Relaxed surfaces of La2C3 (I-43d)

Miller indices refer to the conventional cell with roughly a = 8.8 Å. A slab's termination, or an adsorbate's site, needn't be the most stable one. Unless it was free, the lattice is the bulk crystal's, which may come from another functional.

A (411) slab (60 C and 40 La atoms), relaxed in r2SCAN with the first 40 atoms held:
100
Lattice="12.495 0 0 -6.2475 13.2529 0 0 0 26.5873" pbc="T T F"
C 4.686 10.896 11.276
C -3.438 12.22 11.273
C 7.809 0.885 11.479
C 5.933 6.187 11.482
La 3.124 5.123 11.594
C 5 7.066 11.793
La 10.022 2.362 11.985
C -1.877 7.659 12.003
La 6.898 8.989 11.985
La 6.247 12.977 12.028
C 1.562 7.214 12.318
C -2.809 8.539 12.314
C 0.315 2.505 12.524
C 4.686 10.456 12.52
La 3.124 1.442 12.636
C 1.247 3.385 12.835
C 8.124 3.978 13.044
La -0.651 5.307 13.026
La 2.473 11.934 13.026
La 0 9.295 13.069
C 4.686 3.533 13.359
C 9.057 4.857 13.355
C 1.562 6.775 13.561
C -0.315 12.077 13.565
La -3.124 11.014 13.677
C -1.247 12.956 13.876
C 10.618 0.297 14.086
La 6.898 1.626 14.067
La 6.247 5.614 14.111
La 3.774 8.252 14.067
C 9.686 1.176 14.396
C -4.686 13.105 14.4
C 4.686 3.093 14.602
C 6.562 8.396 14.606
La -3.124 7.332 14.718
C 7.495 9.275 14.917
La 2.473 4.571 15.109
C 1.877 9.868 15.127
La 5.597 11.197 15.109
La 0 1.933 15.152
La 3.746 3.736 8.002
C 4.173 9.17 8.17
C 3.629 10.315 8.194
La 8.873 2.764 8.416
C 6.183 4.303 8.368
C 7.306 4.75 8.823
La 5.517 6.909 8.906
La 2.677 0.214 9.04
La 6.047 11.036 8.974
C 1.885 5.296 9.116
C 2.988 6.012 9.053
C 7.375 8.938 9.078
C 0.166 0.52 9.283
C 8.108 7.943 9.431
C 11.369 0.575 9.468
La 2.873 12.5 9.591
C 10.431 4.072 9.747
La 0.616 3.079 9.939
La 0.106 6.943 10.126
La -2.588 9.746 10.052
C 4.33 1.671 10.224
C 3.323 2.598 10.167
C 8.049 1.527 10.305
C 0.141 10.137 10.363
C -1.302 4.756 10.566
La 3.16 8.87 10.642
La 8.722 5.873 10.78
La 6.156 3.278 10.939
C 1.217 10.674 10.854
La -0.675 12.758 11.036
C -4.445 11.324 11.174
C -1.259 9.169 15.201
C -1.184 5.486 15.63
C 2.429 11.037 15.574
C -4.862 12.738 15.712
La 9.118 3.732 15.937
C -0.066 4.887 15.933
C 4.316 6.25 15.929
La 0.62 7.564 15.939
La 3.623 0.817 16.024
C -2.031 9.645 16.14
La -0.139 11.497 16.107
C 7.962 6.072 16.418
C 3.611 7.152 16.591
La 9.405 0.022 16.803
C 6.49 0.913 16.794
C 7.331 1.893 16.756
C 7.111 5.179 16.837
C 2.48 2.963 17.098
La 5.299 3.589 17.146
La 6.178 7.806 17.058
La -4.027 10.417 17.154
C 10.719 2.463 17.48
La 3.032 9.491 17.552
C 2.03 1.939 17.809
C 5.618 10.418 17.763
C 4.788 11.426 17.795
C 11.469 1.482 17.857
La 0.32 3.818 18.164
La -5.57 13.049 18.183
